Relaxed surfaces of InLiZn3S5 (P1)

Miller indices refer to the conventional cell with roughly a = 6.7 Å, b = 6.7 Å, c = 5.5 Å, alpha = 65.9°, beta = 65.9°, gamma = 80.4°. A slab's termination, or an adsorbate's site, needn't be the most stable one. Unless it was free, the lattice is the bulk crystal's, which may come from another functional.

A (101) slab (3 In, 3 Li, 15 S and 9 Zn atoms), relaxed in r2SCAN+rVV10 with the first 10 atoms held:
30
Lattice="6.6869 0 0 1.1427 6.6122 0 0 0 27.6265" pbc="T T F"
S 1.216 5.451 11.798
Zn 3.38 6.256 12.136
S 2.262 1.827 12.841
Zn 4.423 2.575 13.015
S 4.401 4.817 13.662
In 6.714 5.593 13.945
S 5.608 1.366 14.682
Zn 1.196 2.028 14.867
S 1.159 4.223 15.646
Li 3.409 5.005 15.829
S 5.624 3.634 7.032
Zn 0.805 4.396 7.908
S 6.634 0.009 8.14
Zn 1.919 0.696 8.873
S 2.202 2.941 9.028
In 4.568 3.645 9.147
S 4.525 6.044 10.084
Zn 5.635 0.195 10.213
S 5.603 2.367 11.025
Li 1.178 3.144 11.202
S 2.305 0.713 16.445
Zn 4.465 1.498 16.741
S 4.507 3.681 17.503
Zn 6.695 4.435 17.65
S 5.562 0.103 18.268
In 1.197 0.956 18.635
Zn 3.055 4.254 19.117
S 1.034 3.282 19.427
Li 5.553 6.25 20.205
S 3.266 6.109 20.383

A (01-2) slab (6 In, 6 Li, 30 S and 18 Zn atoms), relaxed in r2SCAN+rVV10 with the first 20 atoms held:
60
Lattice="6.7159 0 0 -2.2899 15.7862 0 0 0 24.1344" pbc="T T F"
S 3.29 7.181 11.03
S -1.173 10.171 11.047
Li 3.411 0.034 11.077
S 5.643 0.817 11.11
Zn 5.589 3.11 11.085
Zn 1.102 6.386 11.07
In -1.146 12.628 11.074
S 1.178 13.432 11.1
S 1.069 4.012 11.174
Zn 3.309 9.511 11.158
Zn 0.006 0.078 13
S 2.194 0.873 12.96
S 4.448 3.864 12.977
In 4.474 6.32 13.004
S 0.083 7.124 13.03
Li 0.025 9.512 13.008
S 2.258 10.296 13.04
Zn 2.204 12.589 13.015
Zn 2.214 3.203 13.088
S 4.4 13.49 13.104
S 3.24 6.99 6.947
S -0.993 10.205 7.102
S 1.222 13.381 7.123
S 5.67 0.761 7.169
S 1.068 3.994 7.153
Li -0.97 12.601 7.324
In 3.618 9.244 7.618
Zn 5.852 2.901 7.706
Zn 1.296 6.206 7.727
Zn 1.427 15.515 7.651
Li 4.434 6.351 9.005
S 2.207 0.671 9.111
In 2.246 3.101 9.14
Zn -0.054 9.494 9.085
Zn 2.154 12.746 9.07
S 4.383 13.47 9.1
Zn 6.652 0.018 9.157
S 4.539 4 9.19
S -0.055 7.162 9.226
S 2.148 10.334 9.256
S 5.701 0.855 14.949
S 1.112 3.98 14.947
S -1.227 10.392 14.868
S 1.071 13.329 14.921
In 3.388 0.002 14.962
Zn 1.11 6.253 14.969
S 3.293 7.202 15.021
Zn 3.299 9.632 14.999
Li 5.567 3.23 15.145
Zn -1.201 12.759 15.107
Zn 2.554 3.093 16.445
In 0.262 9.315 16.422
Zn 4.649 6.048 16.481
Zn -1.959 15.575 16.463
Li 2.437 12.589 16.76
S -0.014 6.968 16.92
S 2.277 0.878 16.988
S 2.372 10.2 17.029
S 4.592 13.456 17.037
S 4.451 3.978 17.152

A (310) slab (6 In, 6 Li, 30 S and 18 Zn atoms), relaxed in r2SCAN+rVV10 with the first 20 atoms held:
60
Lattice="5.4725 0 0 -0.0053 19.3233 0 0 0 24.1736" pbc="T T F"
S 1.444 3.917 11.04
S 1.414 0.076 11.147
Zn 2.759 1.939 11.128
Zn 2.794 5.868 11.065
S 1.345 7.697 11.106
In 2.723 9.733 11.135
S 1.269 11.714 11.119
Zn 2.697 17.502 11.119
Li 2.76 13.582 11.166
S 1.415 15.557 11.199
Zn 0.061 0.084 13
S 4.086 1.913 13.041
S 4.179 17.455 12.975
In 5.463 3.949 13.07
S 4.01 5.929 13.054
Li 0.028 7.798 13.101
S 4.156 9.772 13.134
Zn 5.437 11.717 13.054
S 4.149 13.615 13.082
Zn 0.022 15.478 13.063
S 1.316 19.262 6.997
S 1.178 3.966 7.13
S 1.25 7.853 7.119
S 1.401 15.481 7.138
S 1.328 11.66 7.181
Li 2.554 5.931 7.409
In 2.365 1.993 7.674
Zn 2.339 9.677 7.653
Zn 2.416 13.519 7.729
Zn 2.407 17.453 7.676
Li 0.074 0.056 9.123
Zn 5.469 4.039 9.114
Zn 0.12 7.672 9.062
S 4.161 9.689 9.109
Zn 0.049 11.587 9.093
S 4.134 5.881 9.2
S 4.114 13.462 9.208
In 5.464 15.506 9.185
S 4.058 17.521 9.206
S 4.194 2.021 9.271
S 1.498 11.682 14.891
S 1.308 0.167 14.954
S 1.446 7.811 14.982
Zn 2.755 9.665 15.017
Zn 2.855 13.719 14.994
S 1.348 15.464 14.987
S 1.417 3.983 15.074
Zn 2.757 5.887 15.07
In 2.759 17.501 15.08
Li 2.807 2.03 15.195
Zn 5.194 7.693 16.39
Zn 5.105 0.223 16.536
Zn 5.126 3.938 16.543
In 5.113 11.69 16.474
Li 5.301 15.585 16.834
S 4.05 5.887 16.993
S 4.039 9.604 16.997
S 3.914 13.637 17.06
S 4.106 17.584 17.079
S 4.126 2.086 17.183

A (232) slab (6 In, 6 Li, 30 S and 18 Zn atoms), relaxed in r2SCAN+rVV10 with the first 20 atoms held:
60
Lattice="6.7102 0 0 -2.3099 15.782 0 0 0 24.1557" pbc="T T F"
S -0.009 11.806 11.034
Zn 2.145 3.076 11.141
In 4.456 6.273 11.126
Zn 2.197 12.567 11.082
S -0.011 2.291 11.17
S 2.099 5.448 11.151
S 4.393 8.73 11.157
Li -0.025 9.42 11.177
S 2.216 14.895 11.189
Zn 4.373 15.775 11.179
S 3.388 2.329 12.967
Zn 5.594 3.09 13.015
S 5.613 5.418 13.121
Zn 1.059 6.298 13.111
S 1.076 8.596 13.102
Zn 3.232 9.381 13.073
S 3.186 11.753 13.083
In -1.167 12.578 13.059
S -1.23 15.035 13.089
Li 1.062 15.725 13.109
S 0.048 2.372 7.01
S 2.2 15.05 7.084
S 2.165 5.477 7.213
S 4.235 8.64 7.215
S -0.173 11.965 7.173
Li 2.093 12.721 7.428
Zn 6.442 0.285 7.622
Zn 1.929 3.251 7.724
Zn 4.114 6.428 7.725
In -0.363 9.688 7.75
Li 5.687 3.036 9.061
S 5.618 5.459 9.108
Zn 1.111 6.226 9.103
In 1.098 15.722 9.126
Zn 3.278 9.488 9.226
S 3.321 11.773 9.229
Zn -1.22 12.598 9.159
S -1.28 14.949 9.215
S 3.369 2.425 9.271
S 1.138 8.558 9.272
S 4.476 8.574 14.896
S -0.107 2.234 14.965
In 2.223 3.081 15.012
S 2.21 5.552 14.993
Zn -0.044 9.405 14.973
S 2.215 14.905 15.011
S -0.012 11.726 15.07
Zn 2.166 12.623 15.116
Li 4.506 6.186 15.201
Zn 4.42 15.581 15.159
Zn 3.079 0.056 16.463
Zn 5.343 3.332 16.529
Zn 0.698 6.333 16.487
In 2.969 9.63 16.482
Li -1.3 12.757 16.844
S 3.38 2.288 17.025
S 0.861 8.568 17.002
S 3.179 11.899 17.075
S -1.207 15.072 17.061
S 5.553 5.415 17.216

A (1-30) slab (6 In, 6 Li, 30 S and 18 Zn atoms), relaxed in r2SCAN+rVV10 with the first 20 atoms held:
60
Lattice="5.4725 0 0 -0.0249 19.3503 0 0 0 24.1532" pbc="T T F"
S 1.331 1.928 11.035
Zn 0.005 3.84 11.073
In 5.438 7.703 11.138
S 1.419 9.733 11.119
Zn 0.025 15.513 11.138
S 1.378 17.366 11.142
Li -0.011 19.282 11.122
S 1.399 5.704 11.164
Zn 5.41 11.588 11.177
S 1.242 13.524 11.186
S 4.05 15.46 12.967
Zn 2.723 17.373 13.006
In 2.709 1.885 13.07
S 4.162 3.915 13.051
Zn 2.68 5.771 13.11
S 3.985 7.706 13.119
Zn 2.769 9.695 13.07
S 4.121 11.548 13.075
Li 2.732 13.464 13.054
S 4.117 19.237 13.097
S 1.377 5.799 7.004
S 1.372 13.623 7.058
S 1.476 2.086 7.171
S 1.488 9.645 7.164
S 1.445 17.377 7.211
Li 0.155 11.525 7.306
Zn 0.447 7.733 7.611
Zn 0.298 4.054 7.727
Zn 0.324 15.455 7.715
In 0.34 0.087 7.791
Li 2.692 5.81 9.009
Zn 2.719 9.641 9.033
S 4.104 7.745 9.092
In 2.62 13.397 9.13
Zn 2.744 2.065 9.172
S 4.108 3.873 9.221
S 4.149 11.508 9.218
S 4.094 15.514 9.224
Zn 2.674 17.36 9.236
S 3.927 0.004 9.272
S 1.252 9.617 14.889
S 1.388 5.72 14.994
Zn 5.423 11.541 14.971
S 1.332 13.414 14.992
In 5.445 15.472 15.007
S 1.386 17.482 14.952
Zn 5.335 0.066 15.134
S 1.292 1.882 15.069
Zn -0.002 3.84 15.145
Li 5.423 7.559 15.119
Zn 3.036 13.456 16.449
Zn 3.094 5.616 16.475
In 3.042 9.503 16.503
Zn 3.082 17.45 16.503
Li 2.965 1.877 16.861
S 4.247 3.831 17.035
S 4.201 11.602 17.004
S 4.024 15.403 17.031
S 4.216 19.214 17.091
S 4.121 7.55 17.213
